Relaxed point defects in La2O3 (P-3m1)

Each is one defect in a periodic cell, named by the atoms that it adds and removes. Nearby atoms may have rearranged, and its site needn't be the most stable one. Unless it was free, the lattice is the bulk crystal's, which may come from another functional.

One interstitial B atom (BLa24O36, charge +3), loosely relaxed in r2SCAN:
61
Lattice="7.8706 0 -6.1264 -3.9353 6.8161 -6.1264 3.9353 6.8161 6.1264" pbc="T T T"
O 4.456 5.063 -9.726
B 5.213 6.05 -9.106
O 2.048 5.614 -8.362
O 4.016 9.179 -8.205
O 5.72 5.802 -7.836
La 2.011 7.938 -7.628
La 5.95 8.182 -7.308
La 3.757 4.455 -7.244
O 5.958 3.308 -6.1
O 0.052 6.891 -6.133
O 7.891 7.055 -6.062
O 1.856 10.159 -6.06
O 6.201 10.371 -6.08
O 3.696 6.89 -6.021
La -1.826 5.601 -5.457
La 0.007 9.112 -4.71
La 5.984 12.54 -4.668
La 3.994 2.21 -4.59
La 7.88 2.278 -4.584
La 5.886 5.712 -4.614
La 3.808 9.038 -4.62
La 1.861 5.723 -4.536
La 7.914 9.167 -4.522
O 3.897 4.544 -4.054
O 3.975 11.368 -4.078
O 7.838 4.575 -4.011
O -0.23 4.655 -3.968
O 5.883 7.998 -4.03
O 5.956 1.124 -3.923
O 1.883 7.947 -3.872
O -2.308 7.229 -3.61
O -0.015 2.338 -2.263
O 9.79 5.707 -2.272
O -0.171 9.089 -2.324
O 3.952 2.288 -2.212
O 5.87 5.69 -2.186
O 3.879 9.072 -2.232
O 1.888 5.596 -2.072
O 7.799 9.183 -2.127
O 2.008 12.492 -2.104
La 1.936 1.231 -1.655
La 4.041 11.313 -1.726
La -0.083 11.371 -1.691
La -0.095 4.496 -1.532
La 3.933 4.548 -1.549
La 7.864 4.638 -1.544
La 1.878 7.962 -1.494
La 5.82 7.963 -1.534
La 9.829 7.973 -1.508
O 3.906 6.878 -0.06
O 5.748 10.26 -0.069
O 7.971 6.811 0.007
O 1.852 10.16 -0.026
O 1.903 3.112 0.096
La 1.925 5.76 1.45
La 5.903 5.694 1.454
La 3.895 9.126 1.453
O 3.911 4.595 2.045
O 5.889 7.966 2.082
O 1.951 7.991 2.189
O 3.894 6.813 6.024

One interstitial B atom (BLa24O36, charge +1), loosely relaxed in r2SCAN:
61
Lattice="7.8706 0 -6.1264 -3.9353 6.8161 -6.1264 3.9353 6.8161 6.1264" pbc="T T T"
B 4.485 5.912 -9.2
O 5.674 5.648 -8.484
O 1.935 5.567 -8.222
O 4.016 9.18 -8.203
La 2.101 7.851 -7.665
La 5.922 7.934 -7.73
La 3.778 4.351 -7.185
O 5.854 3.468 -6.206
O 7.71 6.752 -6.248
O 0.162 6.794 -6.078
O 3.905 6.814 -6.068
O 6.098 10.367 -5.994
La -1.708 5.763 -5.077
La 0.108 9.153 -4.671
La 5.911 5.699 -4.594
La 3.961 9.107 -4.648
La 7.844 9.195 -4.572
La 5.962 12.557 -4.572
La 3.896 2.195 -4.51
La 7.921 2.166 -4.542
La 1.956 5.75 -4.55
O -1.796 7.995 -4.12
O 3.904 4.502 -4.024
O 7.854 4.521 -3.965
O -0.036 4.6 -3.985
O 5.923 7.977 -3.969
O 3.95 11.391 -3.976
O 5.864 1.187 -3.937
O 1.998 7.996 -3.931
O 8.041 11.548 -3.759
O -0.068 2.307 -2.222
O 1.942 5.703 -2.164
O 5.866 5.67 -2.177
O 9.796 5.717 -2.195
O 0 9.119 -2.191
O 3.909 9.068 -2.213
O 3.954 2.246 -2.101
O 7.809 9.138 -2.146
O 1.977 12.54 -2.047
La 3.943 11.305 -1.597
La 1.898 1.245 -1.533
La 3.901 4.536 -1.516
La -0.062 4.552 -1.514
La 7.837 4.603 -1.501
La 5.852 7.929 -1.505
La 1.941 7.956 -1.503
La 9.796 7.984 -1.518
La -0.055 11.39 -1.546
O 1.88 3.481 -0.138
O 3.923 6.865 -0.017
O 7.839 6.858 0.025
O 11.75 6.879 -0.047
O 5.828 10.125 -0.016
O 1.934 10.266 0.039
O 5.927 3.487 0.062
La 1.921 5.674 1.495
La 5.903 5.691 1.524
La 3.87 9.101 1.494
O 3.911 4.6 2.144
O 1.881 7.952 2.12
O 5.842 7.964 2.217

One interstitial B atom (BLa24O36, charge -1, atomic moments summing to 1.1 μB), loosely relaxed in r2SCAN:
61
Lattice="7.8706 0 -6.1264 -3.9353 6.8161 -6.1264 3.9353 6.8161 6.1264" pbc="T T T"
O 4.699 7.226 -9.873
O 2.1 5.653 -8.36
O 6.024 5.554 -8.261
O 3.866 9.214 -8.255
La 4.025 4.495 -7.697
La 1.994 7.908 -7.676
La 5.882 7.936 -7.701
O 0.253 6.634 -6.266
O 4 6.819 -6.176
O 5.949 10.193 -6.177
O 5.813 3.363 -6.072
La 7.623 2.444 -4.661
La -1.859 5.367 -4.684
La 1.998 5.723 -4.672
La 5.851 5.729 -4.672
La 7.893 8.995 -4.681
La 0.1 9.188 -4.678
La 3.993 9.16 -4.69
La 3.857 2.282 -4.609
La 6.073 12.534 -4.63
B -2.091 7.868 -4.257
O 2.024 8.012 -4.058
O 5.791 1.157 -3.962
O 0.131 4.45 -3.964
O 3.931 4.541 -3.98
O 7.809 4.63 -4.013
O 5.897 7.962 -4.014
O 7.938 11.229 -4.021
O 4.039 11.417 -4.006
O 9.788 5.641 -2.26
O 2.015 5.773 -2.251
O 3.959 9.117 -2.264
O 5.876 5.714 -2.235
O 0.019 9.09 -2.237
O 7.884 9.057 -2.234
O 0.036 2.246 -2.081
O 3.921 2.268 -2.07
O 2.021 12.461 -2.109
La 1.998 8.01 -1.58
La -0.053 11.378 -1.563
La 4.048 11.37 -1.564
La 0.132 4.553 -1.536
La 3.935 4.576 -1.532
La 7.834 4.613 -1.523
La 9.839 7.896 -1.539
La 5.914 7.97 -1.549
La 1.967 1.083 -1.402
O 11.582 6.655 -0.252
O 2.023 3.702 -0.102
O 7.803 6.851 -0.065
O 5.944 10.142 -0.051
O 0.044 6.877 -0.036
O 3.979 6.883 -0.02
O 2.073 10.126 0.027
O 5.912 3.541 0.051
La 1.971 5.68 1.466
La 5.973 5.685 1.522
La 3.981 8.996 1.516
O 3.974 4.601 2.156
O 2.013 7.937 2.173
O 5.913 7.914 2.251

One interstitial B atom (BLa24O36, charge -3), loosely relaxed in r2SCAN:
61
Lattice="7.8706 0 -6.1264 -3.9353 6.8161 -6.1264 3.9353 6.8161 6.1264" pbc="T T T"
B 4.612 7.068 -9.379
O 1.976 5.564 -8.383
La 4.118 4.759 -7.834
La 2.07 7.867 -7.756
La 5.917 8.005 -7.459
O 3.88 9.289 -7.305
O 6.109 5.69 -7.027
O 0.051 6.852 -6.18
O 5.831 3.106 -6.084
O 6.204 10.393 -6.134
O 3.591 6.68 -6.033
La -2.005 5.693 -4.893
La 7.774 2.138 -4.77
La 3.837 9.066 -4.785
La 3.873 2.256 -4.706
La 5.822 5.559 -4.675
La 1.9 5.691 -4.676
La 7.898 9.021 -4.681
La -0.068 9.088 -4.627
La 6.106 12.481 -4.635
O 5.853 7.885 -4.232
O 8.009 11.177 -4.065
O 3.95 11.362 -4.148
O 5.727 1.117 -4.034
O 3.879 4.49 -4.002
O 1.911 7.986 -3.996
O 7.829 4.424 -3.921
O -0.2 4.64 -3.794
O -2.069 7.912 -3.801
O 3.97 9.087 -2.322
O 3.94 2.256 -2.233
O 1.998 5.674 -2.238
O 5.851 5.706 -2.191
O 9.794 5.703 -2.175
O 0.017 9.085 -2.192
O 7.79 9.107 -2.213
O 2.012 12.471 -2.211
O 0.036 2.312 -2.142
La 1.998 1.126 -1.592
La 5.878 7.972 -1.587
La 3.962 11.306 -1.618
La 3.925 4.494 -1.531
La 7.852 4.699 -1.451
La 2.005 7.957 -1.549
La 9.799 7.998 -1.52
La -0.025 11.351 -1.547
La 0.131 4.534 -1.426
O 2.029 3.411 -0.062
O 7.73 6.887 -0.145
O 2.08 10.137 -0.079
O 3.922 6.85 -0.008
O 5.565 3.561 0.138
O 0.471 6.924 0.058
O 5.627 10.198 0.067
La 1.945 5.706 1.532
La 5.851 5.66 1.466
La 3.897 9.154 1.525
O 3.878 4.565 2.215
O 5.844 7.939 2.16
O 2.008 7.964 2.258
O 3.932 6.831 5.913

One interstitial B atom (BLa24O36, charge -2, atomic moments summing to 0.6 μB), loosely relaxed in r2SCAN:
61
Lattice="7.8706 0 -6.1264 -3.9353 6.8161 -6.1264 3.9353 6.8161 6.1264" pbc="T T T"
O 4.685 7.174 -9.804
O 2.09 5.623 -8.379
O 6.039 5.556 -8.219
O 3.803 9.217 -8.209
La 5.868 7.991 -7.754
La 4.032 4.507 -7.722
La 1.981 7.873 -7.674
O 0.265 6.599 -6.281
O 3.923 6.78 -6.158
O 5.921 10.235 -6.198
O 5.805 3.351 -6.091
La -1.868 5.444 -4.691
La 2.014 5.73 -4.674
La 5.853 5.718 -4.705
La 7.914 8.995 -4.709
La 3.971 9.161 -4.706
La 3.871 2.278 -4.614
La 7.661 2.403 -4.638
La 0.023 9.157 -4.641
La 6.075 12.517 -4.637
B -2.099 7.913 -4.179
O 2.016 8.017 -4.053
O 5.9 7.967 -4.065
O 5.784 1.134 -3.964
O 0.13 4.466 -3.958
O 3.944 4.529 -3.982
O 7.794 4.619 -4.017
O 7.935 11.215 -4.048
O 4.024 11.413 -4.013
O 5.874 5.731 -2.269
O 9.777 5.666 -2.258
O 2.039 5.761 -2.251
O 3.976 9.107 -2.289
O 7.884 9.058 -2.262
O 0.073 9.098 -2.162
O 0.045 2.254 -2.08
O 3.923 2.262 -2.07
O 2.012 12.467 -2.102
La 2.02 7.995 -1.576
La 5.923 7.97 -1.566
La -0.064 11.385 -1.558
La 4.033 11.361 -1.567
La 0.144 4.562 -1.532
La 3.958 4.568 -1.529
La 7.824 4.616 -1.532
La 9.843 7.914 -1.537
La 1.97 1.086 -1.381
O 11.578 6.67 -0.247
O 2.035 3.682 -0.097
O 7.793 6.871 -0.08
O 5.94 10.134 -0.054
O 5.905 3.609 0.038
O 0.12 6.837 -0.003
O 4.015 6.879 -0.028
O 2.121 10.123 0.008
La 1.959 5.667 1.468
La 5.955 5.689 1.522
La 3.987 9.014 1.523
O 3.968 4.606 2.174
O 2.022 7.943 2.17
O 5.92 7.926 2.247

One interstitial B atom (BLa24O36, atomic moments summing to 0.7 μB), loosely relaxed in r2SCAN:
61
Lattice="7.8706 0 -6.1264 -3.9353 6.8161 -6.1264 3.9353 6.8161 6.1264" pbc="T T T"
B 4.472 5.927 -9.19
O 5.752 5.637 -8.526
O 1.832 5.595 -8.185
O 3.998 9.184 -8.203
La 5.891 7.908 -7.754
La 2.097 7.846 -7.664
La 3.805 4.42 -7.289
O 7.725 6.701 -6.263
O 5.872 3.403 -6.177
O 3.941 6.842 -6.047
O 0.107 6.87 -6.038
O 6.064 10.375 -5.975
La -1.783 5.789 -4.973
La 0.114 9.151 -4.67
La 3.913 2.232 -4.555
La 5.919 5.698 -4.613
La 1.954 5.755 -4.587
La 3.973 9.107 -4.639
La 7.861 9.21 -4.558
La 7.899 2.16 -4.548
La 5.946 12.536 -4.529
O -1.807 8.08 -4.107
O 3.908 4.527 -4.029
O 7.854 4.518 -3.962
O 0.002 4.561 -4.033
O 5.942 7.979 -3.97
O 5.847 1.174 -3.932
O 2.006 8 -3.932
O 3.926 11.374 -3.942
O 8.007 11.502 -3.737
O -0.051 2.293 -2.231
O 1.939 5.709 -2.199
O 5.871 5.682 -2.194
O 9.798 5.703 -2.194
O -0.006 9.114 -2.172
O 3.919 9.052 -2.202
O 3.963 2.267 -2.123
O 7.834 9.106 -2.137
O 1.958 12.543 -2.043
La 1.928 1.242 -1.533
La 3.9 4.549 -1.528
La -0.052 4.553 -1.548
La 7.835 4.608 -1.498
La 5.872 7.935 -1.504
La 1.935 7.963 -1.499
La 9.817 7.973 -1.508
La 3.898 11.286 -1.533
La -0.059 11.388 -1.527
O 1.91 3.503 -0.148
O 11.736 6.895 -0.064
O 3.923 6.83 -0.018
O 7.831 6.827 0.028
O 5.848 10.126 -0.033
O 1.938 10.21 0.01
O 5.93 3.52 0.054
La 1.921 5.662 1.496
La 5.905 5.691 1.533
La 3.884 9.085 1.486
O 1.892 7.941 2.116
O 3.914 4.601 2.166
O 5.867 7.969 2.205

One interstitial B atom (BLa24O36, charge +2, atomic moments summing to 0.5 μB), loosely relaxed in r2SCAN:
61
Lattice="7.8706 0 -6.1264 -3.9353 6.8161 -6.1264 3.9353 6.8161 6.1264" pbc="T T T"
O 4.463 5.048 -9.736
O 5.553 7.224 -9.729
B 5.214 6.038 -9.105
O 1.994 5.767 -8.283
O 4.027 9.198 -8.214
O 5.708 5.771 -7.834
La 2.022 7.998 -7.618
La 3.689 4.417 -7.35
La 5.944 8.169 -7.297
O 6.016 3.299 -6.07
O 0.024 6.95 -6.099
O 7.875 7.028 -6.09
O 6.163 10.354 -6.113
O 3.725 6.927 -5.997
La -1.813 5.603 -5.466
La 0.014 9.13 -4.711
La 4.011 2.202 -4.619
La 7.885 2.285 -4.58
La 1.876 5.743 -4.565
La 5.87 5.679 -4.648
La 3.853 9.054 -4.591
La 5.979 12.491 -4.607
La 7.877 9.202 -4.465
O 3.884 4.534 -4.059
O 3.919 11.395 -4.078
O 7.842 4.579 -4.006
O -0.213 4.651 -3.985
O 5.9 7.938 -4.033
O 5.968 1.136 -3.935
O 1.883 7.961 -3.888
O 0.005 2.335 -2.269
O 9.802 5.7 -2.27
O -0.18 9.082 -2.328
O 3.955 2.305 -2.232
O 5.858 5.685 -2.196
O 3.83 9.031 -2.214
O 1.883 5.606 -2.102
O 2.014 12.494 -2.103
O 7.898 9.072 -2.045
La 1.959 1.23 -1.661
La 4.064 11.287 -1.742
La -0.078 11.362 -1.68
La 3.923 4.56 -1.564
La 5.826 7.982 -1.569
La -0.088 4.492 -1.545
La 7.868 4.658 -1.535
La 9.874 7.942 -1.482
La 1.85 7.96 -1.489
O 5.749 10.249 -0.073
O 7.973 6.768 0.025
O 3.88 6.877 -0.038
O 1.836 10.161 -0.023
O 1.904 3.131 0.073
O 5.775 3.377 0.057
La 5.893 5.704 1.441
La 3.885 9.117 1.445
La 1.918 5.776 1.456
O 3.902 4.604 2.059
O 5.896 7.978 2.074
O 1.95 7.995 2.194
O 3.929 6.784 6.014
